Relaxed structures from a DFT study of gaseous Si(CH2SiMe3)F3; name: trifluoro(trimethylsilylmethyl)silane

They can include metastable forms and fragments. An ion may have rearranged or come apart. Learned potentials proposed many of the starting structures.

The neutral form of Si(CH2SiMe3)F3 (4 C, 3 F, 11 H and 2 Si atoms, singlet), relaxed in ωB97X-D3(BJ):
20
pbc="F F F"
Si -2.304 0.779 -0.744
C 0.879 1.568 0.559
Si 0.531 -0.216 0.122
C 2.039 -0.993 -0.668
C 0.036 -1.174 1.648
C -0.886 -0.29 -1.129
H 0.025 2.033 1.077
H 1.093 2.169 -0.339
H 1.753 1.636 1.228
H 1.839 -2.034 -0.967
H 2.889 -1 0.032
H 2.349 -0.436 -1.567
H -0.864 -0.744 2.114
H -0.176 -2.228 1.406
H 0.846 -1.158 2.394
H -1.234 -1.333 -1.208
H -0.505 0.005 -2.121
F -3.598 0.433 -1.595
F -1.976 2.307 -1.023
F -2.736 0.676 0.782

The cation of Si(CH2SiMe3)F3 (4 C, 3 F, 11 H and 2 Si atoms, charge +1, doublet), relaxed in ωB97X-D3(BJ):
20
pbc="F F F"
Si -2.359 0.766 -0.702
C 0.884 1.596 0.586
Si 0.591 -0.062 -0.145
C 2.049 -1.086 -0.602
C 0.006 -1.181 1.696
C -0.909 -0.262 -1.196
H 0.005 1.982 1.125
H 1.079 2.291 -0.253
H 1.76 1.608 1.25
H 1.776 -2.117 -0.867
H 2.823 -1.092 0.179
H 2.487 -0.613 -1.503
H -0.904 -0.597 1.885
H -0.102 -2.188 1.275
H 0.888 -0.986 2.318
H -1.193 -1.325 -1.266
H -0.602 0.046 -2.215
F -3.654 0.393 -1.5
F -2.006 2.287 -0.912
F -2.619 0.539 0.847

The anion of Si(CH2SiMe3)F3 (4 C, 3 F, 11 H and 2 Si atoms, charge -1, doublet), relaxed in ωB97X-D3(BJ):
20
pbc="F F F"
Si -1.952 -1.612 -0.624
C 0.832 2.042 0.796
Si 0.4 0.324 0.126
C 1.191 -0.933 1.277
C 1.186 0.18 -1.575
C -1.434 0.093 0.039
H 1.924 2.192 0.851
H 0.411 2.831 0.149
H 0.417 2.182 1.809
H 0.983 -1.954 0.92
H 2.283 -0.789 1.344
H 0.765 -0.851 2.291
H 0.76 0.93 -2.262
H 0.972 -0.811 -2.004
H 2.278 0.326 -1.529
H -1.863 0.862 -0.625
H -1.862 0.212 1.049
F -1.852 -2.409 0.887
F -3.603 -1.63 -0.639
F -1.837 -1.183 -2.277

The neutral form of Si(CH2SiMe3)F2 (4 C, 2 F, 11 H and 2 Si atoms, doublet), relaxed in ωB97X-D3(BJ):
19
pbc="F F F"
Si -0.12 -1.312 -2.43
C 1.444 0.698 1.521
Si 0.105 0.109 0.353
C -1.189 -0.856 1.294
C -0.672 1.57 -0.515
C 0.911 -1.041 -0.918
H 2.217 1.272 0.984
H 1.939 -0.15 2.022
H 1.022 1.351 2.302
H -0.744 -1.719 1.815
H -1.672 -0.218 2.053
H -1.972 -1.231 0.617
H -1.505 1.256 -1.164
H 0.06 2.1 -1.144
H -1.069 2.285 0.223
H 1.871 -0.615 -1.254
H 1.128 -2.01 -0.44
F -1.659 -1.52 -2.007
F -0.094 0.031 -3.313

The cation of Si(CH2SiMe3)F2 (4 C, 2 F, 11 H and 2 Si atoms, charge +1, singlet), relaxed in ωB97X-D3(BJ):
19
pbc="F F F"
Si -0.461 -0.175 -1.576
C 0.607 1.231 1.943
Si 0.278 -0.287 0.979
C -0.233 -1.814 1.844
C -0.793 1.242 -2.663
C 1.116 -0.48 -0.673
H 0.732 2.113 1.297
H 1.539 1.098 2.519
H -0.205 1.425 2.661
H 0.628 -2.225 2.398
H -1.033 -1.607 2.572
H -0.581 -2.583 1.138
H -1.878 1.365 -2.81
H -0.33 1.072 -3.649
H -0.379 2.171 -2.241
H 1.881 0.286 -0.867
H 1.53 -1.482 -0.855
F -1.233 0.161 -0.021
F -1.182 -1.51 -1.996

The anion of Si(CH2SiMe3)F2 (4 C, 2 F, 11 H and 2 Si atoms, charge -1, singlet), relaxed in ωB97X-D3(BJ):
19
pbc="F F F"
Si 0.477 -0.473 -2.885
C 1.04 0.212 1.917
Si 0.072 -0.038 0.302
C -1.236 -1.343 0.671
C -0.789 1.592 -0.059
C 1.185 -0.592 -1.069
H 1.808 0.994 1.793
H 1.553 -0.718 2.215
H 0.375 0.516 2.745
H -0.766 -2.299 0.959
H -1.898 -1.026 1.496
H -1.844 -1.517 -0.229
H -1.429 1.485 -0.947
H -0.052 2.381 -0.281
H -1.404 1.913 0.8
H 2.113 0.011 -1.079
H 1.492 -1.639 -0.885
F -1.164 -0.674 -2.507
F 0.466 1.215 -2.958
